Relaxed crystal structures

Cs2CdSnTe4 (I-42m), relaxed in r2SCAN+rVV10:
{"group": "I-42m", "cell": {"a": 9.097, "c": 7.504}, "sites": [["Cs", "4c", 0, 0.5, 0], ["Cd", "2a", 0, 0, 0], ["Sn", "2b", 0, 0, 0.5], ["Te", "8i", 0.165, 0.165, 0.2607]]}

CsRb2TaTe4 (Pnma), relaxed in r2SCAN+rVV10:
{"group": "Pnma", "cell": {"a": 10.766, "b": 11.898, "c": 10.693}, "sites": [["Rb", "8d", 0.9526, 0.0446, 0.2065], ["Cs", "4c", 0.1378, 0.25, 0.6027], ["Ta", "4c", 0.214, 0.25, 0.0204], ["Te", "4c", 0.9876, 0.25, 0.9309], ["Te", "4c", 0.2012, 0.25, 0.2628], ["Te", "8d", 0.3298, 0.0692, 0.9483]]}

RbBa2GaTe4 (Pnma), relaxed in r2SCAN+rVV10:
{"group": "Pnma", "cell": {"a": 9.925, "b": 11.873, "c": 10.269}, "sites": [["Ba", "8d", 0.9712, 0.0465, 0.2042], ["Rb", "4c", 0.1077, 0.25, 0.5931], ["Ga", "4c", 0.2079, 0.25, 0.0159], ["Te", "4c", 0.9659, 0.25, 0.9161], ["Te", "4c", 0.2082, 0.25, 0.2729], ["Te", "8d", 0.3141, 0.0546, 0.9682]]}

RbBa2AlTe4 (Pnma), relaxed in r2SCAN+rVV10:
{"group": "Pnma", "cell": {"a": 10.03, "b": 11.828, "c": 10.248}, "sites": [["Ba", "8d", 0.9639, 0.0465, 0.2074], ["Rb", "4c", 0.1145, 0.25, 0.5935], ["Al", "4c", 0.2084, 0.25, 0.0141], ["Te", "4c", 0.9688, 0.25, 0.9175], ["Te", "4c", 0.2033, 0.25, 0.2697], ["Te", "8d", 0.3173, 0.0564, 0.9633]]}

KBa2AlTe4 (Pnma), relaxed in r2SCAN+rVV10:
{"group": "Pnma", "cell": {"a": 9.815, "b": 11.907, "c": 10.174}, "sites": [["Ba", "8d", 0.9678, 0.0444, 0.2064], ["K", "4c", 0.1047, 0.25, 0.5864], ["Al", "4c", 0.204, 0.25, 0.0152], ["Te", "4c", 0.9639, 0.25, 0.9067], ["Te", "4c", 0.2034, 0.25, 0.2739], ["Te", "8d", 0.3156, 0.0567, 0.9692]]}

Rb2BaSnTe4 (P212121), relaxed in r2SCAN+rVV10:
{"group": "P2_12_12_1", "cell": {"a": 10.373, "b": 11.96, "c": 10.576}, "sites": [["Ba", "4a", 0.9444, 0.054, 0.4416], ["Rb", "4a", 0.959, 0.4585, 0.4615], ["Rb", "4a", 0.1156, 0.2275, 0.8489], ["Sn", "4a", 0.2108, 0.2566, 0.2689], ["Te", "4a", 0.9689, 0.2666, 0.1628], ["Te", "4a", 0.1904, 0.2399, 0.5276], ["Te", "4a", 0.333, 0.0689, 0.1891], ["Te", "4a", 0.3287, 0.4592, 0.2359]]}

Rb2BaGeTe4 (P212121), relaxed in r2SCAN+rVV10:
{"group": "P2_12_12_1", "cell": {"a": 10.186, "b": 11.804, "c": 10.424}, "sites": [["Ba", "4a", 0.9512, 0.0521, 0.4388], ["Rb", "4a", 0.9648, 0.4612, 0.4601], ["Rb", "4a", 0.125, 0.2287, 0.8491], ["Ge", "4a", 0.213, 0.2567, 0.2744], ["Te", "4a", 0.9815, 0.2639, 0.17], ["Te", "4a", 0.1979, 0.2407, 0.5218], ["Te", "4a", 0.3306, 0.0777, 0.1959], ["Te", "4a", 0.328, 0.4487, 0.237]]}

Rb2BaGeTe4 (I-42m), relaxed in r2SCAN+rVV10:
{"group": "I-42m", "cell": {"a": 8.624, "c": 8.261}, "sites": [["Rb", "4c", 0, 0.5, 0], ["Ge", "2a", 0, 0, 0], ["Ba", "2b", 0, 0, 0.5], ["Te", "8i", 0.1766, 0.1766, 0.1835]]}

Rb2BaGeTe4 (P21212), relaxed in r2SCAN+rVV10:
{"group": "P2_12_12", "cell": {"a": 8.261, "b": 8.575, "c": 8.941}, "sites": [["Rb", "2a", 0, 0, 0.1819], ["Rb", "2b", 0, 0.5, 0.7641], ["Ba", "2a", 0, 0, 0.6672], ["Ge", "2b", 0, 0.5, 0.2619], ["Te", "4c", 0.1584, 0.6987, 0.4305], ["Te", "4c", 0.2078, 0.3513, 0.0956]]}

Rb2BaGeTe4 (P213), relaxed in r2SCAN+rVV10:
{"group": "P2_13", "cell": {"a": 10.882}, "sites": [["Rb", "4a", 0.0277, 0.0277, 0.0277], ["Rb", "4a", 0.8324, 0.8324, 0.8324], ["Ba", "4a", 0.5599, 0.5599, 0.5599], ["Ge", "4a", 0.2276, 0.2276, 0.2276], ["Te", "4a", 0.3616, 0.3616, 0.3616], ["Te", "12b", 0.0035, 0.2311, 0.3088]]}

Rb2BaGeTe4 (P1), relaxed in r2SCAN+rVV10:
{"group": "P1", "cell": {"a": 10.161, "b": 10.407, "c": 11.956, "alpha": 90.2, "beta": 91.56, "gamma": 90.27}, "sites": [["Rb", "1a", 0, 0, 0], ["Rb", "1a", 0.0197, 0.9982, 0.406], ["Rb", "1a", 0.0946, 0.1835, 0.7112], ["Rb", "1a", 0.3425, 0.6965, 0.1777], ["Rb", "1a", 0.4381, 0.485, 0.9036], ["Rb", "1a", 0.5014, 0.1059, 0.9923], ["Rb", "1a", 0.5856, 0.895, 0.7294], ["Rb", "1a", 0.8422, 0.3791, 0.1876], ["Ba", "1a", 0.4187, 0.5001, 0.4989], ["Ba", "1a", 0.5234, 0.0854, 0.4023], ["Ba", "1a", 0.9175, 0.5944, 0.4894], ["Ba", "1a", 0.9399, 0.6003, 0.9037], ["Ge", "1a", 0.1789, 0.7681, 0.6982], ["Ge", "1a", 0.256, 0.2773, 0.2066], ["Ge", "1a", 0.6826, 0.324, 0.6936], ["Ge", "1a", 0.7561, 0.8109, 0.1995], ["Te", "1a", 0.1365, 0.3414, 0.3862], ["Te", "1a", 0.1444, 0.3408, 0.0184], ["Te", "1a", 0.1578, 0.5182, 0.692], ["Te", "1a", 0.2744, 0.0299, 0.2062], ["Te", "1a", 0.2788, 0.8282, 0.8889], ["Te", "1a", 0.3104, 0.8219, 0.5222], ["Te", "1a", 0.451, 0.2164, 0.6743], ["Te", "1a", 0.4907, 0.3768, 0.2298], ["Te", "1a", 0.6301, 0.7551, 0.3802], ["Te", "1a", 0.6538, 0.7425, 0.0101], ["Te", "1a", 0.6726, 0.573, 0.6935], ["Te", "1a", 0.7618, 0.0578, 0.2045], ["Te", "1a", 0.8034, 0.2683, 0.5137], ["Te", "1a", 0.8033, 0.2736, 0.8793], ["Te", "1a", 0.9421, 0.8609, 0.6858], ["Te", "1a", 0.9847, 0.7002, 0.21]]}
